Relaxed structures from a DFT study of Er on Ga's site in GaAl7N8 (Cm)

They can include metastable forms and reference structures, such as a clean host or a free molecule. Learned potentials proposed many of the starting structures, and made any amorphous part.

A periodic cell (Al28ErGa3N32), relaxed in r2SCAN:
64
Lattice="-5.0094 -6.2314 -5.3961 5.0094 -6.2314 5.3961 -5.0098 -6.2314 5.3975" pbc="T T T"
Al -4.997 -7.838 -2.657
N -4.367 -9.383 -1.811
Al -2.476 -9.361 -1.794
N -4.416 -6.231 -1.825
Al -2.51 -6.23 -1.805
Al -2.475 -3.101 -1.794
N -6.98 -12.462 0.004
Al -5.021 -12.463 0.01
Ga -5.015 -9.355 -0.009
N -1.89 -9.356 0.006
N -6.952 -9.328 -0.012
Al -4.989 -6.23 -0.017
N -1.955 -6.231 -0.005
N -1.89 -3.105 0.007
Al -7.476 -10.857 0.937
N -4.44 -10.929 0.939
Al -2.553 -10.887 0.914
N -4.383 -7.773 0.87
Al -2.496 -7.796 0.893
N 0.628 -7.78 0.921
Al -2.496 -4.666 0.893
N 0.627 -4.681 0.92
N 0.686 -10.696 1.024
N 0.687 -1.765 1.025
Al -4.993 -7.8 2.634
N -6.892 -14.022 2.73
Al -5.005 -14.018 2.721
N -1.896 -14.025 2.697
N -6.891 -10.902 2.73
Al -5.004 -10.906 2.721
N -1.894 -10.897 2.697
Al 0.013 -10.854 2.739
N -1.879 -7.811 2.681
Al 0.009 -7.79 2.692
Al 0.009 -4.671 2.691
N -1.879 -4.65 2.682
N -4.306 -6.23 3.335
Al -2.448 -6.231 3.535
N -4.415 -15.589 3.598
Al -2.509 -15.581 3.59
N -4.37 -12.462 3.56
Al -2.475 -12.461 3.593
N -4.415 -9.335 3.599
Al -2.509 -9.342 3.589
N 0.644 -9.31 3.585
N 0.551 -6.23 3.592
Al 2.449 -6.231 3.577
Al -4.989 -15.525 5.414
Ga -5.013 -12.462 5.388
N -1.882 -12.462 5.39
Al -4.989 -9.398 5.414
N -1.943 -9.364 5.383
Ga -0.006 -9.337 5.387
Er -4.951 -6.231 5.385
N 2.883 -6.229 5.395
Al -2.494 -14.005 6.292
Al -2.494 -10.918 6.292
N 0.626 -10.919 6.265
Al -2.466 -7.836 6.333
N 0.57 -7.765 6.337
Al 2.458 -7.803 6.31
Al 0.015 -10.893 8.028
N -1.891 -14.007 8.09
N -1.891 -10.917 8.091

A periodic cell (Al28ErGa3N32, charge +2), relaxed in r2SCAN:
64
Lattice="-5.0094 -6.2314 -5.3961 5.0094 -6.2314 5.3961 -5.0098 -6.2314 5.3975" pbc="T T T"
Al -5.009 -7.799 -2.628
Al -7.513 -9.366 -1.827
Al -2.535 -9.279 -1.774
N -4.403 -6.231 -1.775
Al -2.491 -6.231 -1.79
Al -2.535 -3.183 -1.773
N -4.395 -9.309 -1.749
N -6.92 -9.326 -0.043
Ga -4.985 -9.323 0.048
N -1.9 -9.302 -0.002
Al -0.002 -9.298 0.013
Al -5.008 -6.231 0.038
N -2.005 -6.231 0.017
Ga -0.064 -6.231 -0.024
N -1.9 -3.159 -0.001
Al -0.002 -3.164 0.013
N -6.953 -12.463 0.051
Al -4.944 -12.462 0.108
Al -2.407 -10.856 0.849
N -4.317 -10.94 0.934
Al -2.53 -7.769 0.946
N 0.587 -7.776 0.869
Al -2.53 -4.694 0.946
N 0.587 -4.686 0.87
Al -7.41 -10.752 1.01
N -4.435 -7.729 1.037
N 0.716 -10.652 1.079
N 0.715 -1.81 1.079
N -6.827 -14.009 2.748
Al -4.935 -14.017 2.737
N -1.89 -14.017 2.659
N -6.826 -10.916 2.748
Al -4.935 -10.908 2.737
N -1.89 -10.908 2.659
Al -5.279 -7.87 2.709
Al 0.102 -7.905 2.651
N -1.833 -7.817 2.692
N -1.834 -4.644 2.692
Al 0.101 -4.558 2.651
Al 0.001 -10.894 2.768
Al 2.422 -6.231 3.388
N -4.422 -15.636 3.612
N -4.351 -12.462 3.575
Al -2.471 -12.462 3.572
N 0.614 -9.384 3.648
N -4.422 -9.289 3.612
Al -2.504 -9.327 3.569
Al -1.666 -6.231 3.569
N 0.419 -6.231 3.606
N 3.261 -6.231 5.082
N -1.896 -12.462 5.373
N -1.911 -9.367 5.353
Ga 0.024 -9.37 5.444
Er -4.317 -6.231 5.389
Al -2.56 -14.019 6.198
Al -2.56 -10.905 6.197
Al 2.602 -7.837 6.245
N 0.692 -7.753 6.331
N 0.574 -10.965 6.433
Al -2.401 -7.941 6.406
N -2.15 -14.138 8
N -2.15 -10.787 8
Al -0.27 -10.823 8.105
N -0.531 -12.463 9.113

A periodic cell (Al28ErGa3N32, charge -2), relaxed in r2SCAN:
64
Lattice="-5.0094 -6.2314 -5.3961 5.0094 -6.2314 5.3961 -5.0098 -6.2314 5.3975" pbc="T T T"
Al -5.007 -7.846 -2.645
Al -2.59 -6.231 -2.045
Al -7.497 -9.388 -1.769
N -4.371 -9.395 -1.788
Al -2.474 -9.376 -1.785
N -4.509 -6.231 -1.772
Al -2.474 -3.085 -1.785
N -2.005 -6.23 -0.086
N -2.022 -12.462 0.029
N -6.972 -9.398 0.036
Ga -5.044 -9.391 0.02
N -1.909 -9.353 0.005
Al -0.005 -9.263 0.001
Ga -0.052 -6.231 -0.045
Al -0.005 -3.198 0.001
N -1.909 -3.108 0.005
Er -9.796 -12.462 0.09
Al -2.514 -7.785 0.847
Al -2.514 -4.675 0.847
N -4.38 -10.944 0.944
Al -2.493 -10.896 0.932
N -4.403 -7.784 0.888
N 0.621 -7.754 0.894
N 0.621 -4.707 0.894
N 0.613 -10.584 1.047
N 0.613 -1.877 1.046
Al -7.55 -11.077 1.052
N -1.86 -7.814 2.629
N -1.859 -4.647 2.629
Al -4.963 -14.033 2.722
N -1.904 -14.043 2.74
Al -4.963 -10.891 2.721
N -1.904 -10.88 2.74
Al -4.985 -7.793 2.662
Al 0.031 -7.787 2.671
Al 0.031 -4.675 2.671
N -6.807 -14.107 2.785
N -6.807 -10.818 2.784
Al 0.002 -10.846 2.752
N -4.281 -6.23 3.36
Al -2.41 -6.23 3.477
N -4.382 -15.603 3.607
N -4.346 -12.462 3.554
Al -2.456 -12.462 3.623
N -4.382 -9.32 3.607
Al -2.488 -9.305 3.626
N 0.638 -9.297 3.608
N 0.632 -6.231 3.556
Al 2.518 -6.23 3.604
N -1.82 -6.23 5.228
N -1.899 -12.462 5.429
Al -0.003 -12.462 5.415
N -1.963 -9.294 5.432
Ga -0.035 -9.302 5.416
Al 0.052 -6.231 5.365
Al -2.5 -14.04 6.3
Al -2.5 -10.884 6.3
N 0.607 -10.909 6.284
Al 2.516 -7.797 6.328
N 0.629 -7.75 6.34
Al -2.54 -7.616 6.449
N -1.879 -14.002 8.1
N -1.878 -10.922 8.099
Al 0.025 -10.899 8.058

A periodic cell (Al28ErGa3N32, charge -2, atomic moments summing to 1 μB), relaxed in r2SCAN:
64
Lattice="-5.0094 -6.2314 -5.3961 5.0094 -6.2314 5.3961 -5.0098 -6.2314 5.3975" pbc="T T T"
Al -4.97 -7.812 -2.651
N -4.377 -9.369 -1.794
Al -2.49 -9.357 -1.788
Al -7.489 -9.332 -1.824
N -4.411 -6.231 -1.753
Al -2.509 -6.23 -1.779
Al -2.489 -3.104 -1.788
N -6.928 -12.462 0.002
N -6.944 -9.34 -0.024
Ga -5.011 -9.341 0.017
N -1.955 -9.324 0.02
N -1.978 -6.23 0.02
Ga -0.019 -6.231 -0.011
N -1.955 -3.137 0.02
Al -7.459 -10.87 0.945
N -4.441 -10.935 0.93
Al -2.544 -10.891 0.895
N -4.428 -7.776 0.942
Al -2.535 -7.788 0.928
N 0.59 -7.832 0.858
Al -2.535 -4.673 0.928
N 0.59 -4.629 0.858
N 0.742 -10.715 1.08
N 0.742 -1.746 1.08
Al 0.03 -7.819 2.65
Al 0.03 -4.642 2.65
N -6.87 -14.012 2.746
Al -4.986 -14 2.711
N -1.862 -14.009 2.681
N -6.87 -10.912 2.746
Al -4.986 -10.924 2.711
N -1.863 -10.915 2.681
Al 0.039 -10.88 2.745
N -1.845 -7.824 2.684
N -1.845 -4.637 2.685
Al -5.03 -7.81 2.782
N -4.2 -6.231 3.293
Al -2.393 -6.23 3.533
N 0.54 -6.231 3.54
N -4.345 -15.508 3.552
N -4.36 -12.462 3.556
Al -2.467 -12.462 3.58
N -4.345 -9.416 3.552
Al -2.479 -9.36 3.572
N 0.632 -9.323 3.602
Al 2.445 -6.23 3.565
Al -5.03 -15.672 5.341
Al -5.03 -9.252 5.341
Er -4.964 -6.23 5.304
N -1.912 -12.462 5.384
N -1.935 -9.352 5.372
Ga -0.002 -9.351 5.413
Al 0.034 -6.231 5.374
N 2.826 -6.23 5.388
Al -0.004 -12.462 5.454
Al -2.535 -14.028 6.261
Al -2.535 -10.896 6.261
N 0.582 -10.916 6.338
Al -2.45 -7.822 6.341
N 0.569 -7.758 6.327
Al 2.466 -7.801 6.292
N -1.96 -14.021 8.051
N -1.96 -10.902 8.051
Al -0.021 -10.883 8.178

A periodic cell (Al28ErGa3N32, charge -1, atomic moments summing to 0.5 μB), relaxed in r2SCAN:
64
Lattice="-5.0094 -6.2314 -5.3961 5.0094 -6.2314 5.3961 -5.0098 -6.2314 5.3975" pbc="T T T"
Al -4.984 -7.829 -2.646
Al -7.515 -9.351 -1.819
N -4.369 -9.374 -1.79
Al -2.481 -9.356 -1.791
N -4.416 -6.232 -1.792
Al -2.512 -6.234 -1.798
Al -2.487 -3.103 -1.802
N -2.144 -12.447 -0.009
N -1.903 -9.351 0.009
N -6.959 -9.331 -0.026
Ga -5.019 -9.343 0.018
Al 0.011 -9.305 0.014
Al -5.002 -6.24 0.017
N -1.969 -6.238 0.002
N -1.946 -3.133 0.004
Al -7.486 -10.863 0.927
N -4.44 -10.937 0.925
Al -2.55 -10.893 0.909
N -4.413 -7.773 0.935
Al -2.522 -7.798 0.912
N 0.611 -7.771 0.888
Al -2.51 -4.675 0.897
N 0.605 -4.622 0.877
N 0.686 -10.699 1.013
N 0.74 -1.754 1.079
N -6.874 -14.02 2.74
Al -4.996 -14.022 2.718
N -1.888 -14.027 2.685
N -6.891 -10.912 2.723
Al -4.998 -10.932 2.701
N -1.871 -10.916 2.683
Al 0.026 -10.872 2.721
N -1.865 -7.814 2.683
Al 0.019 -7.791 2.667
N -1.862 -4.64 2.673
Al 0.019 -4.643 2.661
Al -5.03 -7.803 2.781
N -4.256 -6.179 3.319
N -4.351 -9.421 3.545
Al -2.425 -6.221 3.527
N -4.413 -15.585 3.593
N -4.366 -12.476 3.552
Al -2.471 -12.462 3.582
Al -2.486 -9.364 3.574
N 0.632 -9.316 3.569
N 0.546 -6.22 3.558
Al 2.449 -6.242 3.569
Al -5.024 -9.267 5.332
N -1.898 -12.455 5.383
Ga -5.023 -12.431 5.381
N -1.929 -9.356 5.375
Ga 0.002 -9.339 5.374
Er -4.952 -6.287 5.351
N -1.946 -6.231 5.394
Al 0.01 -6.229 5.382
Al -2.512 -14.007 6.271
Al -2.518 -10.898 6.277
N 0.61 -10.916 6.267
Al -2.444 -7.83 6.34
N 0.57 -7.764 6.329
Al 2.465 -7.802 6.284
Al 0.014 -10.887 8.029
N -1.949 -14.018 8.054
N -1.9 -10.912 8.083

A periodic cell (Al28ErGa3N32, charge +1, atomic moments summing to 0.9 μB), relaxed in r2SCAN:
64
Lattice="-5.0094 -6.2314 -5.3961 5.0094 -6.2314 5.3961 -5.0098 -6.2314 5.3975" pbc="T T T"
Al -5.023 -7.845 -2.644
N -4.377 -9.386 -1.812
Al -2.487 -9.37 -1.792
N -4.426 -6.236 -1.827
Al -2.516 -6.243 -1.797
Al -2.479 -3.104 -1.782
N -7.007 -12.467 0.017
Al -5.031 -12.473 0.01
N -2.077 -12.468 0.01
Ga -5.014 -9.356 -0.004
N -1.908 -9.362 0.014
N -6.96 -9.325 -0.009
Al -0.016 -9.254 -0.012
Al -5.001 -6.238 -0.007
N -1.967 -6.24 0.002
Ga -0.024 -6.23 -0.014
Al -0.006 -3.189 0.004
N -1.906 -3.117 0.016
Er -9.909 -12.424 0.059
Al -7.427 -10.853 0.948
N -4.454 -10.939 0.939
Al -2.562 -10.902 0.916
N -4.399 -7.778 0.885
Al -2.512 -7.801 0.904
N 0.624 -7.779 0.935
Al -2.509 -4.675 0.903
N 0.618 -4.691 0.931
N 0.67 -1.794 1.019
N 0.705 -10.6 1.072
N -6.904 -14.031 2.731
Al -5.014 -14.025 2.719
N -1.908 -14.034 2.702
N -6.901 -10.909 2.74
Al -5.007 -10.918 2.727
N -1.908 -10.905 2.698
Al -5.012 -7.808 2.654
N -1.892 -7.817 2.691
Al -0.005 -7.785 2.706
N -1.894 -4.663 2.692
Al -0.005 -4.681 2.702
Al -0.017 -10.855 2.792
N -4.335 -6.247 3.393
Al -2.463 -6.239 3.541
N -4.427 -15.599 3.602
Al -2.519 -15.589 3.589
N -4.383 -12.474 3.564
Al -2.489 -12.473 3.598
Al -2.522 -9.35 3.595
N -4.427 -9.348 3.601
N 0.637 -9.305 3.594
N 0.553 -6.234 3.605
Al 2.46 -6.237 3.593
N -1.893 -12.466 5.391
N -1.949 -9.376 5.388
Ga -0.012 -9.35 5.402
Al -2.492 -14.003 6.304
Al -2.5 -10.93 6.302
N 0.614 -10.933 6.284
Al -2.464 -7.854 6.339
N 0.567 -7.768 6.336
Al 2.46 -7.807 6.312
Al -0.004 -10.909 8.045
N -1.904 -14.017 8.099
N -1.903 -10.923 8.098

A periodic cell (Al56ErGa7N64), relaxed in r2SCAN:
128
Lattice="-10.0192 -6.2314 0.0014 10.0192 -6.2314 -0.0014 -0.0004 -6.2314 10.7936" pbc="T T T"
N -1.909 -9.345 0.006
Al 0.006 -9.293 0.021
N -6.986 -6.232 0.002
Al -5.043 -6.231 0.002
Al 5.026 -6.231 0.002
Al 0.006 -3.17 0.022
N -1.909 -3.118 0.006
Al -2.551 -10.889 0.916
Al 2.532 -10.857 0.937
Al -7.487 -7.837 0.938
N -4.416 -7.751 0.921
Al -2.517 -7.789 0.907
N 0.614 -7.782 0.927
Al 2.508 -7.776 0.905
N 5.59 -7.772 0.935
Al 7.469 -7.805 0.915
N -4.416 -4.711 0.921
Al -2.518 -4.675 0.907
N 0.614 -4.68 0.927
Al 2.508 -4.687 0.905
N 5.59 -4.69 0.935
N 0.676 -10.703 1.025
N 0.676 -1.76 1.025
N -1.901 -10.902 2.701
Al 0.004 -10.865 2.742
N 3.128 -10.907 2.721
N -6.892 -7.788 2.722
Al -5.001 -7.787 2.712
N -1.905 -7.795 2.699
Al 0.001 -7.786 2.703
N 3.098 -7.787 2.706
Al 4.994 -7.79 2.709
N 8.119 -7.793 2.7
Al -5.001 -4.676 2.712
N -1.905 -4.669 2.699
Al 0.001 -4.677 2.704
N 3.098 -4.677 2.706
Al 4.995 -4.672 2.709
Al 0.004 -1.599 2.742
Al -2.494 -12.463 3.597
N 0.59 -12.463 3.594
Al 2.499 -12.463 3.595
Al -7.504 -9.35 3.608
N -4.418 -9.348 3.6
Al -2.518 -9.348 3.595
N 0.621 -9.326 3.592
Al 2.514 -9.345 3.607
N 5.601 -9.346 3.599
Al 7.501 -9.347 3.594
N -4.376 -6.231 3.565
Al -2.483 -6.232 3.601
N 0.584 -6.231 3.597
Al 2.485 -6.232 3.596
N 5.628 -6.231 3.558
N 0.621 -3.138 3.592
N -1.905 -12.463 5.398
Al 0 -12.462 5.4
N 3.047 -12.463 5.397
Ga 5 -12.462 5.396
Ga -0.015 -9.351 5.399
N 3.109 -9.352 5.401
N -6.91 -9.342 5.403
Al -5.007 -9.347 5.399
N -1.967 -9.349 5.397
Al 5.012 -9.346 5.397
N 8.052 -9.346 5.395
Ga 10.004 -9.343 5.398
N -1.905 -6.231 5.404
Al 0.004 -6.231 5.392
N 3.048 -6.231 5.396
Ga 5.002 -6.231 5.395
Al -2.505 -14.016 6.302
N 0.605 -13.986 6.322
Al 2.499 -14.023 6.303
Al -7.513 -10.896 6.297
N -4.394 -10.873 6.318
Al -2.505 -10.91 6.302
N 0.605 -10.938 6.322
Al 2.499 -10.902 6.303
N 5.618 -10.872 6.318
Al 7.509 -10.908 6.301
N -4.402 -7.821 6.319
Al -2.51 -7.786 6.302
N 0.615 -7.773 6.283
Al 2.506 -7.799 6.295
N 5.625 -7.82 6.316
N 0.615 -4.689 6.283
Al 0.005 -7.798 8.04
Al 0.006 -4.664 8.04
N -1.904 -14.014 8.098
Al -0.003 -14.017 8.1
N 3.099 -14.027 8.094
Al 4.995 -14.026 8.091
N -6.889 -10.884 8.086
Al -4.999 -10.894 8.094
N -1.904 -10.912 8.098
Al -0.002 -10.909 8.1
N 3.098 -10.899 8.094
Al 4.994 -10.899 8.091
N 8.12 -10.913 8.095
N -1.899 -7.781 8.096
N 3.13 -7.811 8.084
Al 5.02 -7.8 8.092
N 0.696 -6.231 8.752
Al -7.466 -12.463 8.932
Al -2.483 -15.582 8.992
N 0.582 -15.586 8.997
Al 2.493 -15.579 8.988
N -4.437 -12.463 8.998
Al -2.526 -12.463 8.992
N 0.62 -12.463 8.958
Al 2.521 -12.463 8.994
N 5.563 -12.463 8.973
Al 7.453 -12.463 8.971
N 5.642 -9.353 8.953
N -4.378 -9.341 8.955
Al -2.483 -9.344 8.992
N 0.582 -9.34 8.997
Al 2.493 -9.347 8.988
N 3.062 -15.563 10.781
Er -9.968 -12.464 10.787
N -1.973 -12.463 10.79
Ga -0.018 -12.463 10.788
N 3.114 -12.463 10.791
N 7.9 -12.463 10.788
N 3.062 -9.363 10.78
Ga -5.018 -9.345 10.785
Ga 5.002 -9.348 10.783

A periodic cell (Al28ErGa3N32), relaxed in HSE06:
64
Lattice="-5.0094 -6.2314 -5.3961 5.0094 -6.2314 5.3961 -5.0098 -6.2314 5.3975" pbc="T T T"
Al -4.994 -7.835 -2.658
N -4.369 -9.382 -1.811
Al -2.475 -9.357 -1.793
N -4.417 -6.23 -1.818
Al -2.512 -6.231 -1.805
Al -2.477 -3.103 -1.794
Al -5.012 -12.46 0.005
Ga -5.017 -9.358 -0.01
N -1.897 -9.36 0.007
N -6.953 -9.329 -0.012
Al 0.014 -9.302 0.019
Al -4.995 -6.231 -0.013
N -1.96 -6.23 -0.003
Ga -0.01 -6.23 -0.01
Al 0.014 -3.161 0.018
N -1.896 -3.1 0.005
Al -7.468 -10.86 0.94
N -4.438 -10.927 0.944
Al -2.549 -10.895 0.914
N -4.385 -7.777 0.869
Al -2.496 -7.798 0.892
N 0.626 -7.782 0.909
Al -2.497 -4.661 0.892
N 0.627 -4.679 0.91
N 0.694 -10.694 1.027
N 0.693 -1.767 1.026
Al -4.996 -7.796 2.634
N -6.888 -14.02 2.733
Al -5.002 -14.022 2.725
N -1.895 -14.027 2.697
N -6.89 -10.904 2.733
Al -5.003 -10.901 2.726
N -1.897 -10.898 2.699
Al 0.014 -10.857 2.738
N -1.879 -7.813 2.681
Al 0.01 -7.792 2.682
Al 0.01 -4.669 2.683
N -1.878 -4.647 2.68
N -4.301 -6.231 3.337
Al -2.441 -6.23 3.53
N -4.413 -15.594 3.603
Al -2.507 -15.58 3.589
N -4.371 -12.461 3.561
Al -2.471 -12.463 3.592
N -4.413 -9.329 3.603
Al -2.507 -9.344 3.59
N 0.639 -9.31 3.585
N 0.546 -6.231 3.582
Al 2.443 -6.23 3.572
N -1.888 -12.462 5.391
N -1.944 -9.362 5.385
Ga -0.007 -9.335 5.387
Er -4.946 -6.229 5.393
N -1.965 -6.231 5.396
N 2.886 -6.232 5.388
Al -2.494 -14.006 6.293
Al -2.494 -10.918 6.293
N 0.623 -10.917 6.266
Al -2.46 -7.832 6.337
N 0.569 -7.764 6.339
Al 2.458 -7.799 6.311
Al 0.015 -10.896 8.031
N -1.895 -14.009 8.092
N -1.894 -10.914 8.092

A periodic cell (Al28ErGa3N32, charge +2), relaxed in HSE06:
64
Lattice="-5.0094 -6.2314 -5.3961 5.0094 -6.2314 5.3961 -5.0098 -6.2314 5.3975" pbc="T T T"
Al -5.008 -7.798 -2.628
Al -7.51 -9.367 -1.828
Al -2.536 -9.278 -1.772
N -4.402 -6.231 -1.773
Al -2.491 -6.231 -1.791
Al -2.536 -3.184 -1.772
N -4.397 -9.307 -1.743
N -6.916 -9.327 -0.045
N -1.902 -9.307 0
Al -0.003 -9.303 0.012
N -2.007 -6.231 0.017
Ga -0.065 -6.231 -0.023
N -1.902 -3.155 0
Al -0.003 -3.159 0.012
N -6.956 -12.462 0.051
Al -4.949 -12.463 0.109
Ga -4.984 -9.325 0.053
Al -2.409 -10.86 0.848
N -4.317 -10.943 0.935
Al -2.529 -7.77 0.946
N 0.586 -7.779 0.863
Al -2.529 -4.692 0.945
N 0.586 -4.683 0.863
Al -7.403 -10.749 1.013
N -4.436 -7.728 1.04
N 0.722 -10.649 1.081
N 0.722 -1.813 1.081
Al 0.105 -7.912 2.645
Al 0.104 -4.55 2.645
Al -4.932 -14.018 2.739
N -1.892 -14.017 2.656
Al -4.932 -10.907 2.739
N -1.892 -10.907 2.656
Al -5.284 -7.871 2.71
N -1.831 -7.816 2.691
N -1.831 -4.646 2.691
N -6.823 -14.009 2.752
N -6.823 -10.916 2.752
Al 0.001 -10.896 2.768
Al 2.415 -6.231 3.381
N -4.42 -15.639 3.612
N -4.35 -12.463 3.576
Al -2.467 -12.462 3.572
N -4.42 -9.286 3.612
Al -2.501 -9.326 3.568
Al -1.666 -6.231 3.571
N 0.408 -6.231 3.6
N 0.612 -9.386 3.653
N 3.271 -6.231 5.062
N -1.897 -12.462 5.374
Al -0.001 -12.463 5.435
N -1.907 -9.366 5.351
Ga 0.026 -9.369 5.45
Er -4.319 -6.231 5.398
Al -2.56 -14.022 6.194
Al -2.56 -10.903 6.194
Al 2.6 -7.834 6.244
N 0.692 -7.75 6.331
N 0.573 -10.966 6.436
Al -2.393 -7.944 6.409
N -2.153 -14.14 7.996
N -2.153 -10.784 7.997
Al -0.275 -10.822 8.106
N -0.546 -12.463 9.126

A periodic cell (Al28ErGa3N32, charge -2, net moment 2 μB), relaxed in HSE06:
64
Lattice="-5.0094 -6.2314 -5.3961 5.0094 -6.2314 5.3961 -5.0098 -6.2314 5.3975" pbc="T T T"
Al -4.969 -7.815 -2.649
N -4.377 -9.372 -1.791
Al -2.488 -9.359 -1.788
Al -7.489 -9.334 -1.824
N -4.41 -6.23 -1.756
Al -2.509 -6.23 -1.779
Al -2.488 -3.101 -1.788
N -6.928 -12.462 0.004
N -6.941 -9.338 -0.025
Ga -5.011 -9.34 0.016
N -1.955 -9.321 0.021
N -1.976 -6.23 0.02
Ga -0.02 -6.231 -0.013
N -1.955 -3.14 0.021
Al -7.454 -10.868 0.947
N -4.444 -10.931 0.931
Al -2.546 -10.888 0.896
N -4.429 -7.776 0.938
Al -2.536 -7.785 0.927
N 0.587 -7.826 0.857
Al -2.536 -4.675 0.927
N 0.587 -4.635 0.857
N 0.747 -10.705 1.085
N 0.747 -1.755 1.085
Al 0.031 -7.818 2.649
Al 0.031 -4.642 2.649
N -6.87 -14.013 2.75
Al -4.985 -14.001 2.713
N -1.864 -14.01 2.68
N -6.87 -10.911 2.75
Al -4.985 -10.923 2.713
N -1.864 -10.913 2.68
Al 0.04 -10.878 2.747
N -1.845 -7.824 2.683
N -1.845 -4.637 2.683
Al -5.03 -7.808 2.775
N -4.199 -6.23 3.286
Al -2.39 -6.23 3.533
N 0.541 -6.231 3.541
N -4.347 -15.513 3.554
N -4.36 -12.462 3.558
Al -2.466 -12.462 3.578
N -4.347 -9.411 3.554
Al -2.479 -9.358 3.573
N 0.632 -9.32 3.606
Al 2.445 -6.23 3.565
Al -5.03 -15.668 5.345
Al -5.03 -9.256 5.345
Er -4.964 -6.23 5.302
N -1.912 -12.462 5.382
N -1.932 -9.354 5.372
Ga -0.002 -9.353 5.412
Al 0.035 -6.23 5.376
N 2.815 -6.23 5.39
Al -0.004 -12.462 5.451
Al -2.537 -14.027 6.26
Al -2.537 -10.897 6.26
N 0.58 -10.916 6.334
Al -2.444 -7.824 6.343
N 0.566 -7.761 6.327
Al 2.463 -7.804 6.292
N -1.96 -14.02 8.049
N -1.96 -10.903 8.049
Al -0.02 -10.885 8.171

A periodic cell (Al28ErGa3N32, charge -1, net moment 1 μB), relaxed in HSE06:
64
Lattice="-5.0094 -6.2314 -5.3961 5.0094 -6.2314 5.3961 -5.0098 -6.2314 5.3975" pbc="T T T"
Al -4.984 -7.832 -2.644
Al -7.515 -9.352 -1.819
N -4.369 -9.377 -1.787
Al -2.48 -9.357 -1.791
N -4.416 -6.231 -1.794
Al -2.513 -6.234 -1.798
Al -2.486 -3.101 -1.802
N -2.152 -12.444 -0.008
N -1.904 -9.351 0.01
N -6.957 -9.331 -0.027
Ga -5.02 -9.342 0.017
Al 0.012 -9.303 0.014
Al -5.002 -6.24 0.015
N -1.967 -6.238 0.001
N -1.946 -3.134 0.005
Al -7.482 -10.861 0.928
N -4.446 -10.933 0.926
Al -2.555 -10.89 0.911
N -4.414 -7.775 0.929
Al -2.523 -7.796 0.912
N 0.608 -7.768 0.887
Al -2.511 -4.675 0.897
N 0.604 -4.628 0.876
N 0.69 -10.693 1.017
N 0.743 -1.761 1.082
N -6.873 -14.02 2.743
Al -4.994 -14.022 2.719
N -1.89 -14.027 2.685
N -6.892 -10.911 2.725
Al -4.998 -10.929 2.704
N -1.872 -10.914 2.683
Al 0.027 -10.869 2.724
N -1.865 -7.814 2.682
Al 0.019 -7.792 2.667
N -1.861 -4.639 2.672
Al 0.021 -4.644 2.66
Al -5.029 -7.8 2.774
N -4.253 -6.179 3.312
N -4.354 -9.416 3.547
Al -2.421 -6.22 3.526
N -4.413 -15.586 3.593
N -4.367 -12.475 3.554
Al -2.47 -12.463 3.581
Al -2.486 -9.362 3.575
N 0.631 -9.314 3.573
N 0.545 -6.222 3.559
Al 2.448 -6.243 3.568
Al -5.024 -9.272 5.337
Er -4.95 -6.289 5.349
N -1.899 -12.455 5.382
Ga -5.024 -12.432 5.38
N -1.927 -9.358 5.376
Ga 0.002 -9.339 5.375
N -1.946 -6.23 5.394
Al 0.012 -6.229 5.384
Al -2.513 -14.008 6.268
Al -2.518 -10.9 6.276
N 0.608 -10.915 6.264
Al -2.44 -7.831 6.342
N 0.569 -7.766 6.329
Al 2.464 -7.802 6.284
Al 0.015 -10.887 8.026
N -1.95 -14.018 8.051
N -1.901 -10.913 8.083

A periodic cell (Al28ErGa3N32, charge +1, net moment 1 μB), relaxed in HSE06:
64
Lattice="-5.0094 -6.2314 -5.3961 5.0094 -6.2314 5.3961 -5.0098 -6.2314 5.3975" pbc="T T T"
Al -5.018 -7.854 -2.659
Al -7.527 -9.363 -1.805
N -4.383 -9.388 -1.815
Al -2.496 -9.371 -1.802
N -4.427 -6.244 -1.829
Al -2.515 -6.245 -1.799
Al -2.473 -3.108 -1.782
N -7.011 -12.461 0.019
N -2.072 -12.465 0.007
Ga -5.008 -9.354 -0.01
N -1.916 -9.369 0.009
N -6.95 -9.328 -0.011
Al -0.041 -9.235 -0.04
Al -5.001 -6.248 -0.002
N -1.967 -6.246 0.001
Ga -0.023 -6.227 -0.009
Al 0 -3.167 0.016
N -1.906 -3.116 0.014
Er -9.905 -12.378 0.058
N -4.462 -10.94 0.944
Al -2.574 -10.907 0.917
N -4.399 -7.782 0.893
Al -2.515 -7.801 0.907
N 0.622 -7.802 0.929
Al -2.508 -4.677 0.899
N 0.612 -4.688 0.921
Al -7.367 -10.85 0.953
N 0.656 -1.744 1
N 0.729 -10.549 1.109
N -6.903 -14.033 2.728
Al -5.013 -14.028 2.712
N -1.909 -14.041 2.702
N -6.89 -10.913 2.746
Al -4.998 -10.919 2.739
N -1.913 -10.91 2.701
Al -5.011 -7.806 2.663
N -1.892 -7.818 2.693
Al -0.005 -7.793 2.704
N -1.894 -4.665 2.689
Al -0.002 -4.684 2.695
Al -0.038 -10.865 2.837
N -4.339 -6.244 3.405
Al -2.465 -6.239 3.539
N -4.428 -15.606 3.598
N -4.382 -12.484 3.569
Al -2.489 -12.484 3.602
N -4.425 -9.349 3.606
Al -2.527 -9.348 3.6
N 0.639 -9.316 3.589
N 0.55 -6.241 3.598
Al 2.457 -6.239 3.589
N -1.892 -12.471 5.394
N -1.948 -9.372 5.389
Ga -0.014 -9.351 5.409
Al -0.013 -6.243 5.402
Al -2.49 -14.01 6.301
Al -2.508 -10.929 6.294
N 0.612 -10.937 6.279
Al -2.478 -7.852 6.338
N 0.569 -7.77 6.331
Al 2.464 -7.806 6.31
Al -0.007 -10.918 8.041
N -1.906 -14.02 8.098
N -1.908 -10.924 8.091
